Relaxed surfaces of RuCu2SiSe4 (I-42m)

Miller indices refer to the conventional cell with roughly a = 5.6 Å, c = 11.0 Å. A slab's termination, or an adsorbate's site, needn't be the most stable one. Unless it was free, the lattice is the bulk crystal's, which may come from another functional.

A (101) slab (8 Cu, 4 Ru, 16 Se and 4 Si atoms, net moment 1.2 μB), relaxed in RPBE with the first 14 atoms held:
32
Lattice="5.7176 0 0 0 12.3198 0 0 0 24.5326" pbc="T T F"
Se 1.464 3.149 10.356
Se 4.323 9.309 10.356
Cu 2.86 5.063 11.003
Cu 0.001 11.223 11.003
Se 4.253 0.785 11.588
Se 1.395 6.944 11.588
Ru 5.716 2.643 12.266
Ru 2.857 8.803 12.266
Se 4.253 4.502 12.944
Se 1.395 10.662 12.944
Cu 2.86 0.224 13.53
Cu 0.001 6.384 13.53
Se 1.464 2.138 14.177
Se 4.323 8.298 14.177
Se 3.974 1.988 7.795
Se 1.284 8.295 7.968
Se 0.768 11.921 8.461
Se 4.257 5.804 9.038
Si 2.246 1.26 9.131
Cu 2.417 10.202 9.099
Ru 4.148 12.304 9.344
Cu 5.006 3.558 9.38
Si 0.049 7.442 9.595
Si 0.049 10.165 14.938
Cu 5.006 1.729 15.153
Ru 4.148 5.303 15.188
Si 2.246 4.027 15.402
Cu 2.417 7.405 15.434
Se 4.257 11.803 15.494
Se 0.768 5.686 16.072
Se 1.284 9.312 16.565
Se 3.974 3.299 16.738

A (101) slab with H added as an adsorbate (8 Cu, 1 H, 4 Ru, 16 Se and 4 Si atoms, net moment 1.2 μB), relaxed in RPBE with the first 21 atoms held:
33
Lattice="5.7176 0 0 0 12.3198 0 0 0 24.5326" pbc="T T F"
Se 3.98 1.991 6.551
Se 1.287 8.295 6.718
Se 0.771 11.922 7.208
Se 4.255 5.806 7.786
Si 2.248 1.261 7.883
Cu 2.413 10.204 7.856
Cu 5 3.563 8.141
Ru 4.151 12.304 8.094
Si 0.049 7.442 8.344
Se 1.464 3.149 9.106
Se 4.323 9.309 9.106
Cu 2.86 5.063 9.753
Cu 0.001 11.223 9.753
Se 4.253 0.785 10.338
Se 1.395 6.944 10.338
Ru 5.716 2.643 11.016
Ru 2.857 8.803 11.016
Se 4.253 4.502 11.694
Se 1.395 10.662 11.694
Cu 2.86 0.224 12.28
Cu 0.001 6.384 12.28
Se 4.231 8.221 12.883
Se 1.466 2.135 13.066
Si 5.635 10.096 13.605
Ru 5.144 4.173 13.798
Cu 2.026 7.61 13.868
Se 4.192 11.776 14.192
Si 2.925 3.685 14.313
Cu 5.284 1.534 14.434
H 4.422 5.455 14.388
Se 1.424 5.402 14.794
Se 1.08 9.286 15.301
Se 4.284 2.996 16.042

A (101) slab (8 Cu, 4 Ru, 16 Se and 4 Si atoms, net moment 1.1 μB), relaxed in RPBE with the first 21 atoms held:
32
Lattice="5.7176 0 0 0 12.3198 0 0 0 24.5326" pbc="T T F"
Se 3.98 1.991 6.551
Se 1.287 8.295 6.718
Se 0.771 11.922 7.208
Se 4.255 5.806 7.786
Si 2.248 1.261 7.883
Cu 2.413 10.204 7.856
Cu 5 3.563 8.141
Ru 4.151 12.304 8.094
Si 0.049 7.442 8.344
Se 1.464 3.149 9.106
Se 4.323 9.309 9.106
Cu 2.86 5.063 9.753
Cu 0.001 11.223 9.753
Se 4.253 0.785 10.338
Se 1.395 6.944 10.338
Ru 5.716 2.643 11.016
Ru 2.857 8.803 11.016
Se 4.253 4.502 11.694
Se 1.395 10.662 11.694
Cu 2.86 0.224 12.28
Cu 0.001 6.384 12.28
Se 4.237 8.179 12.869
Se 1.332 2.042 13.056
Ru 5.301 3.823 13.631
Si 5.631 10.064 13.596
Cu 1.984 7.648 13.717
Si 2.988 3.622 14.097
Se 4.109 11.684 14.23
Se 1.426 5.372 14.482
Cu 5.112 1.408 14.622
Se 1.066 9.227 15.284
Se 4.291 3.221 15.965

A (110) slab (12 Cu, 6 Ru, 24 Se and 6 Si atoms), relaxed in r2SCAN with the first 16 atoms held:
48
Lattice="6.7275 0 0 2.6147 12.7976 0 0 0 24.4329" pbc="T T F"
Se 2.197 0.684 11.172
Ru 2.323 3.176 11.173
Se 4.656 4.055 11.171
Si 4.659 6.375 11.173
Se 6.868 7.082 11.172
Ru 6.994 9.575 11.173
Se 2.599 10.454 11.171
Si 9.33 12.774 11.173
Se 5.607 0.771 13.051
Se 3.551 7.17 13.051
Cu 5.683 3.167 13.151
Cu 8.018 6.366 13.15
Cu 3.627 9.565 13.151
Cu 5.962 12.765 13.15
Se 1.212 3.97 13.262
Se 5.883 10.368 13.262
Se 2.001 1.042 7.524
Se 4.245 4.13 7.523
Se 6.673 7.441 7.524
Se 2.188 10.529 7.523
Cu 5.808 2.948 8.727
Cu 3.751 9.348 8.728
Si 2.816 2.808 8.841
Cu 1.531 6.348 8.795
Si 7.487 9.207 8.84
Cu 6.201 12.748 8.795
Ru 5.64 5.645 9.158
Ru 3.584 12.044 9.158
Se 5.683 0.73 9.253
Se 0.966 4.158 9.34
Se 3.626 7.129 9.253
Se 5.637 10.557 9.34
Se 2.128 0.813 15.05
Se 4.502 4.067 15.046
Se 6.799 7.211 15.05
Se 2.446 10.466 15.046
Ru 6.498 0.122 15.223
Si 2.278 3.196 15.152
Ru 4.442 6.521 15.223
Si 6.95 9.595 15.152
Cu 6.089 2.766 16.226
Cu 1.801 6.113 16.235
Cu 4.033 9.164 16.226
Cu 6.472 12.512 16.235
Se 1.306 3.907 17.03
Se 5.977 10.306 17.03
Se 5.638 0.756 17.301
Se 3.582 7.154 17.301

A (102) slab (24 Cu, 12 Ru, 48 Se and 12 Si atoms), relaxed in r2SCAN with the first 32 atoms held:
96
Lattice="11.1675 0 0 5.5683 15.6348 0 0 0 24.3028" pbc="T T F"
Se 1.469 2.028 11.127
Se 7.053 2.028 11.127
Se 6.899 13.764 11.116
Se 12.482 13.764 11.116
Cu 5.587 0.13 11.17
Cu 11.171 0.13 11.17
Ru 5.584 4.041 11.174
Ru 11.167 4.041 11.174
Se 7.054 6.057 11.22
Se 12.638 6.057 11.22
Cu 5.58 7.946 11.171
Cu 11.164 7.946 11.171
Se 6.897 9.952 11.233
Se 12.481 9.952 11.233
Si 5.576 11.858 11.173
Si 11.16 11.858 11.173
Cu 2.796 2.149 13.124
Cu 8.38 2.149 13.124
Si 2.792 6.061 13.127
Si 8.376 6.061 13.127
Se 4.115 7.967 13.07
Se 9.698 7.967 13.07
Cu 8.372 9.967 13.123
Cu 13.955 9.967 13.123
Se 4.253 11.866 13.08
Se 9.837 11.866 13.08
Ru 8.368 13.879 13.127
Ru 13.952 13.879 13.127
Se 4.27 0.259 13.173
Se 9.854 0.259 13.173
Se 4.113 4.155 13.186
Se 9.697 4.155 13.186
Se 1.833 2.456 6.933
Se 7.416 2.455 6.934
Se 6.824 10.048 6.902
Se 12.407 10.048 6.902
Se 6.824 6.224 7.417
Se 12.407 6.224 7.417
Se 6.821 14.26 7.358
Se 12.405 14.26 7.358
Ru 0.581 0.769 8.145
Ru 6.165 0.77 8.145
Cu 6.089 4 8.144
Cu 11.673 4 8.144
Cu 6.379 12.053 8.129
Cu 11.963 12.053 8.129
Si 6.326 8.269 8.348
Si 11.91 8.269 8.348
Ru 7.981 9.776 9.031
Ru 13.565 9.776 9.031
Si 2.585 1.772 9.055
Si 8.168 1.772 9.055
Cu 2.82 5.778 9.146
Cu 8.404 5.778 9.146
Cu 8.296 13.581 9.061
Cu 13.88 13.581 9.061
Se 4.109 0 9.275
Se 9.693 0 9.275
Se 4.066 3.769 9.321
Se 9.65 3.769 9.321
Se 4.099 7.983 9.252
Se 9.682 7.983 9.252
Se 4.235 11.768 9.292
Se 9.819 11.768 9.292
Se 1.326 2.287 15.025
Se 6.91 2.287 15.025
Se 7.043 6.152 15.016
Se 12.627 6.152 15.016
Se 6.853 14.156 14.98
Se 12.436 14.156 14.98
Se 6.893 9.95 15.053
Se 12.477 9.95 15.053
Si 5.387 0.516 15.247
Si 10.971 0.516 15.247
Cu 5.52 4.333 15.232
Cu 11.104 4.333 15.232
Cu 5.605 12.148 15.15
Cu 11.189 12.148 15.15
Ru 5.206 8.162 15.262
Ru 10.789 8.162 15.262
Si 3.546 9.66 15.948
Si 9.129 9.66 15.948
Ru 3.384 1.511 16.159
Ru 8.968 1.511 16.159
Cu 3.607 5.869 16.177
Cu 9.191 5.869 16.177
Cu 8.874 13.925 16.161
Cu 14.458 13.925 16.161
Se 4.051 3.658 16.94
Se 9.635 3.658 16.94
Se 9.614 11.701 16.886
Se 15.198 11.701 16.886
Se 4.056 7.878 17.389
Se 9.64 7.878 17.389
Se 10.203 15.464 17.371
Se 15.787 15.464 17.371

A (101) slab (16 Cu, 8 Ru, 32 Se and 8 Si atoms, net moment 0.3 μB), relaxed in r2SCAN with the first 38 atoms held:
64
Lattice="5.6201 0 0 0 12.2251 0 0 0 34.2747" pbc="T T F"
Se 4.141 3.228 11.493
Se 1.331 9.341 11.493
Ru 0.001 5.115 12.174
Ru 2.811 11.227 12.174
Se 1.331 0.889 12.854
Se 4.141 7.002 12.854
Cu 2.806 2.698 13.414
Cu 5.616 8.811 13.414
Se 1.482 4.573 14.107
Se 4.292 10.685 14.107
Si 0.001 0.281 14.655
Si 2.811 6.393 14.655
Se 4.292 2.102 15.204
Se 1.482 8.214 15.204
Cu 5.616 3.976 15.897
Cu 2.806 10.089 15.897
Se 4.141 5.785 16.457
Se 1.331 11.898 16.457
Ru 2.811 1.56 17.137
Ru 0.001 7.672 17.137
Se 1.331 3.446 17.818
Se 4.141 9.559 17.818
Cu 2.806 5.256 18.378
Cu 5.616 11.368 18.378
Se 4.292 1.017 19.071
Se 1.482 7.13 19.071
Si 0.001 2.838 19.619
Si 2.811 8.951 19.619
Se 4.292 4.659 20.167
Se 1.482 10.772 20.167
Cu 2.806 0.421 20.86
Cu 5.616 6.533 20.86
Se 1.331 2.23 21.42
Se 4.141 8.343 21.42
Ru 2.811 4.117 22.101
Ru 0.001 10.23 22.101
Se 1.331 6.004 22.782
Se 4.141 12.116 22.782
Se 1.21 10.648 7.902
Se 4.004 4.268 7.989
Se 0.754 2.053 8.205
Cu 2.188 0.347 8.943
Se 4.216 8.198 8.954
Si 2.264 3.458 9.17
Ru 4.162 2.113 9.384
Cu 4.939 6.003 9.438
Si 0.048 9.845 9.568
Se 4.06 11.805 10.128
Se 1.453 5.395 10.296
Cu 2.88 7.449 10.795
Cu 4.928 1.03 11.721
Cu 2.118 8.202 22.554
Cu 0.07 1.783 23.479
Se 4.263 3.837 23.978
Se 1.25 9.651 24.147
Si 2.859 11.612 24.707
Cu 2.129 3.229 24.837
Ru 1.352 7.119 24.89
Si 5.074 5.774 25.105
Se 1.406 1.033 25.321
Cu 4.998 8.885 25.331
Se 3.564 7.179 26.07
Se 1.194 4.964 26.286
Se 4.02 10.809 26.372
